Relaxed crystal structures

AgCdInSe3 (Cm), relaxed in r2SCAN+rVV10:
{"group": "Cm", "cell": {"a": 14.222, "b": 4.262, "c": 6.125, "beta": 115.62}, "sites": [["Ag", "2a", 0, 0, 0], ["Cd", "2a", 0.3344, 0, 0.3319], ["In", "2a", 0.6626, 0, 0.6458], ["Se", "2a", 0.1652, 0, 0.9042], ["Se", "2a", 0.4988, 0, 0.2459], ["Se", "2a", 0.831, 0, 0.5826]]}

AgCdInSe3 (I-42d), relaxed in r2SCAN+rVV10:
{"group": "I-42d", "cell": {"a": 6.115, "c": 35.749}, "sites": [["Cd", "4a", 0, 0, 0], ["Cd", "4b", 0, 0, 0.5], ["Ag", "8c", 0, 0, 0.1674], ["In", "8c", 0, 0, 0.3345], ["Se", "16e", 0.7459, 0.2441, 0.0425], ["Se", "8d", 0.2502, 0.25, 0.125]]}

CuCdInSe3 (I-42d), relaxed in r2SCAN+rVV10:
{"group": "I-42d", "cell": {"a": 5.865, "c": 35.623}, "sites": [["Cd", "4a", 0, 0, 0], ["Cd", "4b", 0, 0, 0.5], ["Cu", "8c", 0, 0, 0.1639], ["In", "8c", 0, 0, 0.3346], ["Se", "16e", 0.7658, 0.2659, 0.0456], ["Se", "8d", 0.2237, 0.25, 0.125]]}
